Relaxed structures from a DFT study of SiH2N(CH3)2 adsorbed on Si-terminated TaSi2(10-12)

They can include metastable forms and reference structures, such as a clean host or a free molecule. Learned potentials proposed many of the starting structures, and made any amorphous part.

A slab (C2H8NSi61Ta27), relaxed in rev-vdW-DF2 with the first 45 atoms held:
99
Lattice="14.3049 0 0 -4.6427 10.6756 0 0 0 25" pbc="T T F"
Si 10.787 1.638 6
Si 6.519 2.264 6.038
Si -0.298 5.197 6
Si 9.74 5.822 6.038
Si 2.923 8.755 6
Si -1.344 9.381 6.038
Si 13.721 0.529 6.488
Si 2.636 4.087 6.488
Si 5.857 7.646 6.488
Ta 8.317 0.564 6.88
Si 4.068 1.101 6.86
Ta 11.538 4.123 6.88
Si 7.289 4.66 6.86
Ta 0.454 7.681 6.88
Si 10.509 8.218 6.86
Ta 0.257 3.004 7.31
Ta 3.478 6.563 7.31
Ta 6.698 10.121 7.31
Ta 1.67 0.107 7.74
Ta 4.891 3.665 7.74
Ta 8.112 7.224 7.74
Si 9.069 3.049 7.759
Si -2.015 6.607 7.759
Si 1.205 10.166 7.759
Si 12.182 1.921 8.132
Si 1.098 5.48 8.132
Si 4.319 9.038 8.132
Si 6.761 2.045 8.581
Si 2.493 2.671 8.62
Si 9.981 5.604 8.581
Si 5.714 6.229 8.62
Si -1.103 9.162 8.581
Si 8.935 9.788 8.62
Si 9.695 0.936 9.069
Si -1.389 4.494 9.069
Si 1.831 8.053 9.069
Si 0.042 1.508 9.442
Si 3.263 5.067 9.442
Si 6.483 8.625 9.442
Ta 4.291 0.971 9.461
Ta 7.512 4.53 9.461
Ta 10.733 8.088 9.461
Ta 10.536 3.411 9.891
Ta -0.548 6.97 9.891
Ta 2.672 10.528 9.891
Ta 11.946 0.518 10.297
Si 5.044 3.441 10.314
Ta 0.869 4.07 10.305
Si 8.26 6.996 10.313
Ta 4.091 7.625 10.298
Si -2.799 10.569 10.336
Si 8.181 2.324 10.682
Si 11.396 5.887 10.7
Si 0.308 9.441 10.714
Si 2.702 2.428 11.246
Si 12.774 3.08 11.172
Si 1.706 6.629 11.159
Si 9.136 9.566 11.209
Si 4.919 10.198 11.171
Si 5.929 6.012 11.259
Si 5.644 1.372 11.713
Si 8.861 4.92 11.726
Si -2.234 8.487 11.702
Ta 0.269 1.408 12.026
Ta 3.506 4.961 12.024
Ta 6.723 8.521 12.024
Si 10.412 1.925 12.21
Si -0.663 5.452 12.203
Si 2.559 9.02 12.198
Ta 6.543 3.783 12.399
Ta 9.751 7.355 12.395
Ta 3.333 0.207 12.505
Ta 7.938 0.935 12.815
Ta 11.132 4.46 12.843
Si 12.208 0.252 12.935
Si 4.352 7.39 12.942
Ta 0.034 8.03 12.854
Si 1.135 3.791 12.955
Si 4.128 2.703 13.225
Si -3.846 9.803 13.234
Si 7.355 6.225 13.256
Si -2.243 6.814 13.536
Si 12.734 2.619 13.577
Si 8.875 3.302 13.618
Si 1.65 6.163 13.554
Si 4.911 9.777 13.578
Si 1.128 10.44 13.653
H 3.043 0.074 14.43
Si -0.874 9.356 14.858
N 0.629 10.277 15.552
H 1.781 8.501 15.708
H 4.323 1.485 15.783
H -1.738 9.145 16.073
C 5.043 0.849 16.314
C 1.605 9.426 16.275
H 5.991 1.4 16.419
H 2.556 9.97 16.386
H 4.65 0.602 17.312
H 1.21 9.173 17.272

A slab (C2H8NSi61Ta27), relaxed in rev-vdW-DF2 with the first 45 atoms held:
99
Lattice="14.3049 0 0 -4.6427 10.6756 0 0 0 25" pbc="T T F"
Si 10.787 1.638 6
Si 6.519 2.264 6.038
Si -0.298 5.197 6
Si 9.74 5.822 6.038
Si 2.923 8.755 6
Si -1.344 9.381 6.038
Si 13.721 0.529 6.488
Si 2.636 4.087 6.488
Si 5.857 7.646 6.488
Ta 8.317 0.564 6.88
Si 4.068 1.101 6.86
Ta 11.538 4.123 6.88
Si 7.289 4.66 6.86
Ta 0.454 7.681 6.88
Si 10.509 8.218 6.86
Ta 0.257 3.004 7.31
Ta 3.478 6.563 7.31
Ta 6.698 10.121 7.31
Ta 1.67 0.107 7.74
Ta 4.891 3.665 7.74
Ta 8.112 7.224 7.74
Si 9.069 3.049 7.759
Si -2.015 6.607 7.759
Si 1.205 10.166 7.759
Si 12.182 1.921 8.132
Si 1.098 5.48 8.132
Si 4.319 9.038 8.132
Si 6.761 2.045 8.581
Si 2.493 2.671 8.62
Si 9.981 5.604 8.581
Si 5.714 6.229 8.62
Si -1.103 9.162 8.581
Si 8.935 9.788 8.62
Si 9.695 0.936 9.069
Si -1.389 4.494 9.069
Si 1.831 8.053 9.069
Si 0.042 1.508 9.442
Si 3.263 5.067 9.442
Si 6.483 8.625 9.442
Ta 4.291 0.971 9.461
Ta 7.512 4.53 9.461
Ta 10.733 8.088 9.461
Ta 10.536 3.411 9.891
Ta -0.548 6.97 9.891
Ta 2.672 10.528 9.891
Ta 11.95 0.512 10.3
Si 5.041 3.442 10.31
Ta 0.863 4.073 10.301
Si 8.27 7.006 10.312
Ta 4.086 7.647 10.315
Si -2.82 10.558 10.314
Si 8.179 2.326 10.69
Si 11.399 5.883 10.699
Si 0.313 9.442 10.697
Si 4.934 10.232 11.148
Si 12.776 3.082 11.172
Si 5.924 6.016 11.246
Si 1.692 6.641 11.175
Si 2.697 2.454 11.255
Si 9.146 9.578 11.263
Si 5.654 1.366 11.716
Si 8.877 4.932 11.693
Si -2.214 8.479 11.717
Ta 0.283 1.408 12.03
Ta 3.502 4.955 12.026
Ta 6.725 8.525 12.019
Si 10.396 1.936 12.187
Si -0.683 5.486 12.209
Si 2.527 9.031 12.214
Ta 3.328 0.231 12.386
Ta 6.546 3.796 12.371
Ta 9.767 7.351 12.385
Ta 11.128 4.475 12.849
Ta 0.052 8.032 12.844
Si 12.195 0.277 12.93
Ta 7.943 0.928 12.871
Si 1.124 3.812 12.943
Si 4.355 7.314 12.924
Si 4.151 2.661 13.236
Si 7.38 6.223 13.234
Si -3.712 9.782 13.244
Si 12.786 2.67 13.575
Si 8.845 3.337 13.62
Si 1.646 6.174 13.575
Si -2.222 6.873 13.621
Si 4.847 9.591 13.569
Si 0.996 10.44 13.609
Si 9.009 0.871 15.283
N 4.906 9.696 15.481
H 10.342 1.506 15.564
H 2.869 9.076 15.587
H 6.987 10.038 15.71
H 4.065 7.803 15.984
H 6.461 8.362 16.044
C 3.827 8.874 16.09
C 6.195 9.425 16.158
H 8.191 1.049 16.532
H 3.734 9.129 17.157
H 6.105 9.669 17.228

A slab (C2H8NSi61Ta27), relaxed in rev-vdW-DF2 with the first 45 atoms held:
99
Lattice="14.3049 0 0 -4.6427 10.6756 0 0 0 25" pbc="T T F"
Si 10.787 1.638 6
Si 6.519 2.264 6.038
Si -0.298 5.197 6
Si 9.74 5.822 6.038
Si 2.923 8.755 6
Si -1.344 9.381 6.038
Si 13.721 0.529 6.488
Si 2.636 4.087 6.488
Si 5.857 7.646 6.488
Ta 8.317 0.564 6.88
Si 4.068 1.101 6.86
Ta 11.538 4.123 6.88
Si 7.289 4.66 6.86
Ta 0.454 7.681 6.88
Si 10.509 8.218 6.86
Ta 0.257 3.004 7.31
Ta 3.478 6.563 7.31
Ta 6.698 10.121 7.31
Ta 1.67 0.107 7.74
Ta 4.891 3.665 7.74
Ta 8.112 7.224 7.74
Si 9.069 3.049 7.759
Si -2.015 6.607 7.759
Si 1.205 10.166 7.759
Si 12.182 1.921 8.132
Si 1.098 5.48 8.132
Si 4.319 9.038 8.132
Si 6.761 2.045 8.581
Si 2.493 2.671 8.62
Si 9.981 5.604 8.581
Si 5.714 6.229 8.62
Si -1.103 9.162 8.581
Si 8.935 9.788 8.62
Si 9.695 0.936 9.069
Si -1.389 4.494 9.069
Si 1.831 8.053 9.069
Si 0.042 1.508 9.442
Si 3.263 5.067 9.442
Si 6.483 8.625 9.442
Ta 4.291 0.971 9.461
Ta 7.512 4.53 9.461
Ta 10.733 8.088 9.461
Ta 10.536 3.411 9.891
Ta -0.548 6.97 9.891
Ta 2.672 10.528 9.891
Ta 11.944 0.523 10.309
Si 5.047 3.441 10.316
Ta 0.863 4.073 10.301
Si 8.251 6.989 10.295
Ta 4.083 7.631 10.302
Si -2.799 10.579 10.324
Si 8.176 2.328 10.694
Si 11.398 5.88 10.693
Si 0.307 9.439 10.719
Si 2.695 2.443 11.234
Si 12.772 3.081 11.17
Si 1.693 6.633 11.165
Si 9.105 9.566 11.189
Si 4.922 10.191 11.161
Si 5.917 6.014 11.273
Si 5.651 1.342 11.736
Si 8.86 4.905 11.716
Si -2.211 8.47 11.657
Ta 0.276 1.418 12.008
Ta 3.494 4.973 12.028
Ta 6.735 8.517 12.029
Si 10.401 1.92 12.211
Si -0.661 5.467 12.213
Si 2.542 9.022 12.165
Ta 9.741 7.349 12.338
Ta 6.545 3.78 12.395
Ta 3.332 0.225 12.463
Ta 7.931 0.912 12.83
Ta 11.122 4.453 12.835
Si 4.342 7.393 12.947
Ta 0.004 8.051 12.887
Si 12.232 0.251 12.96
Si 1.134 3.797 12.955
Si 4.149 2.732 13.191
Si 7.395 6.222 13.241
Si -3.792 9.829 13.224
Si -2.281 6.817 13.519
Si 12.741 2.63 13.574
Si 8.868 3.31 13.627
Si 1.645 6.194 13.572
Si 4.932 9.774 13.564
Si 1.138 10.377 13.64
H 3.238 0.365 14.37
Si -1.464 9.417 14.692
N -3.364 9.662 15.12
H 1.5 1.111 15.252
H 10.353 7.633 15.422
C 1.102 0.279 15.846
C 10.272 8.606 15.921
H 0.027 0.449 16.015
H 9.205 8.852 16.041
H -0.953 9.595 16.094
H 1.621 0.234 16.816
H -3.56 8.546 16.914

A slab (C2H8NSi61Ta27), relaxed in rev-vdW-DF2 with the first 45 atoms held:
99
Lattice="14.3049 0 0 -4.6427 10.6756 0 0 0 25" pbc="T T F"
Si 10.787 1.638 6
Si 6.519 2.264 6.038
Si -0.298 5.197 6
Si 9.74 5.822 6.038
Si 2.923 8.755 6
Si -1.344 9.381 6.038
Si 13.721 0.529 6.488
Si 2.636 4.087 6.488
Si 5.857 7.646 6.488
Ta 8.317 0.564 6.88
Si 4.068 1.101 6.86
Ta 11.538 4.123 6.88
Si 7.289 4.66 6.86
Ta 0.454 7.681 6.88
Si 10.509 8.218 6.86
Ta 0.257 3.004 7.31
Ta 3.478 6.563 7.31
Ta 6.698 10.121 7.31
Ta 1.67 0.107 7.74
Ta 4.891 3.665 7.74
Ta 8.112 7.224 7.74
Si 9.069 3.049 7.759
Si -2.015 6.607 7.759
Si 1.205 10.166 7.759
Si 12.182 1.921 8.132
Si 1.098 5.48 8.132
Si 4.319 9.038 8.132
Si 6.761 2.045 8.581
Si 2.493 2.671 8.62
Si 9.981 5.604 8.581
Si 5.714 6.229 8.62
Si -1.103 9.162 8.581
Si 8.935 9.788 8.62
Si 9.695 0.936 9.069
Si -1.389 4.494 9.069
Si 1.831 8.053 9.069
Si 0.042 1.508 9.442
Si 3.263 5.067 9.442
Si 6.483 8.625 9.442
Ta 4.291 0.971 9.461
Ta 7.512 4.53 9.461
Ta 10.733 8.088 9.461
Ta 10.536 3.411 9.891
Ta -0.548 6.97 9.891
Ta 2.672 10.528 9.891
Ta 11.945 0.517 10.298
Si 5.038 3.44 10.3
Ta 0.86 4.075 10.306
Si 8.267 7.007 10.314
Ta 4.082 7.635 10.301
Si -2.811 10.565 10.31
Si 8.174 2.325 10.689
Si 11.397 5.869 10.736
Si 0.312 9.45 10.692
Si 12.777 3.084 11.17
Si 5.898 6.025 11.242
Si 1.698 6.633 11.161
Si 9.144 9.588 11.223
Si 4.914 10.185 11.16
Si 2.701 2.462 11.269
Si 5.636 1.357 11.715
Si 8.88 4.923 11.684
Si -2.203 8.481 11.715
Ta 0.28 1.419 12.033
Ta 3.514 4.965 12.028
Ta 6.732 8.528 12.015
Si 10.444 1.886 12.191
Si -0.676 5.475 12.185
Si 2.537 9.028 12.198
Ta 3.321 0.232 12.392
Ta 6.53 3.794 12.354
Ta 9.781 7.374 12.396
Ta 7.899 0.874 12.819
Ta 0.069 8.039 12.828
Si 12.242 0.232 12.947
Ta 11.093 4.489 12.95
Si 1.129 3.838 12.951
Si 4.355 7.37 12.95
Si 4.165 2.668 13.248
Si -3.726 9.818 13.213
Si 7.425 6.275 13.286
Si 8.804 3.181 13.474
Si 12.765 2.654 13.572
Si 1.708 6.221 13.565
Si -2.105 6.883 13.627
Si 4.892 9.743 13.564
Si 0.999 10.426 13.617
Si 9.794 6.379 14.736
H 10.323 4.846 14.776
N 7.912 6.226 15.214
H 7.887 8.359 15.246
H 7.72 4.149 15.631
C 7.544 7.516 15.864
H 6.449 7.574 15.969
C 7.457 5.116 16.079
H 10.328 6.774 16.081
H 6.362 5.156 16.199
H 8.011 7.578 16.859
H 7.935 5.202 17.068

A slab (C2H8NSi61Ta27), relaxed in rev-vdW-DF2 with the first 45 atoms held:
99
Lattice="14.3049 0 0 -4.6427 10.6756 0 0 0 25" pbc="T T F"
Si 10.787 1.638 6
Si 6.519 2.264 6.038
Si -0.298 5.197 6
Si 9.74 5.822 6.038
Si 2.923 8.755 6
Si -1.344 9.381 6.038
Si 13.721 0.529 6.488
Si 2.636 4.087 6.488
Si 5.857 7.646 6.488
Ta 8.317 0.564 6.88
Si 4.068 1.101 6.86
Ta 11.538 4.123 6.88
Si 7.289 4.66 6.86
Ta 0.454 7.681 6.88
Si 10.509 8.218 6.86
Ta 0.257 3.004 7.31
Ta 3.478 6.563 7.31
Ta 6.698 10.121 7.31
Ta 1.67 0.107 7.74
Ta 4.891 3.665 7.74
Ta 8.112 7.224 7.74
Si 9.069 3.049 7.759
Si -2.015 6.607 7.759
Si 1.205 10.166 7.759
Si 12.182 1.921 8.132
Si 1.098 5.48 8.132
Si 4.319 9.038 8.132
Si 6.761 2.045 8.581
Si 2.493 2.671 8.62
Si 9.981 5.604 8.581
Si 5.714 6.229 8.62
Si -1.103 9.162 8.581
Si 8.935 9.788 8.62
Si 9.695 0.936 9.069
Si -1.389 4.494 9.069
Si 1.831 8.053 9.069
Si 0.042 1.508 9.442
Si 3.263 5.067 9.442
Si 6.483 8.625 9.442
Ta 4.291 0.971 9.461
Ta 7.512 4.53 9.461
Ta 10.733 8.088 9.461
Ta 10.536 3.411 9.891
Ta -0.548 6.97 9.891
Ta 2.672 10.528 9.891
Ta 11.947 0.522 10.3
Si 5.043 3.444 10.31
Ta 0.866 4.062 10.295
Si 8.258 7.001 10.304
Ta 4.083 7.633 10.301
Si -2.807 10.562 10.319
Si 8.172 2.332 10.691
Si 11.404 5.883 10.703
Si 0.317 9.448 10.709
Si 12.777 3.072 11.175
Si 1.696 6.622 11.154
Si 9.135 9.581 11.231
Si 4.916 10.195 11.161
Si 2.705 2.446 11.261
Si 5.917 6.019 11.259
Si 5.645 1.365 11.701
Si 8.862 4.923 11.709
Si -2.206 8.464 11.676
Ta 0.286 1.404 12.016
Ta 3.506 4.952 12.031
Ta 6.729 8.525 12.025
Si 10.393 1.919 12.211
Si -0.681 5.476 12.235
Si 2.541 9.047 12.212
Ta 6.537 3.79 12.384
Ta 9.747 7.362 12.365
Ta 3.307 0.199 12.467
Ta 7.921 0.924 12.829
Ta 11.121 4.446 12.818
Si 12.203 0.259 12.944
Si 1.11 3.807 12.941
Si 4.346 7.399 12.937
Ta 0.073 8.052 12.867
Si 4.148 2.668 13.249
Si 7.364 6.224 13.241
Si -3.709 9.807 13.242
Si 1.739 6.209 13.547
Si 12.741 2.622 13.584
Si 8.862 3.33 13.625
Si -2.338 6.796 13.63
Si 4.92 9.792 13.565
Si 1.059 10.508 13.623
H 0.01 8.403 14.739
Si -1.456 9.197 14.711
N -2.296 7.589 15.409
H 10.006 8.3 15.501
H -0.426 6.62 15.784
H -1.187 9.896 16.015
C 10.711 7.727 16.115
H 10.287 6.729 16.307
C -1.377 6.818 16.296
H -1.851 5.858 16.55
H -3.433 8.248 17.073
H -1.183 7.388 17.218
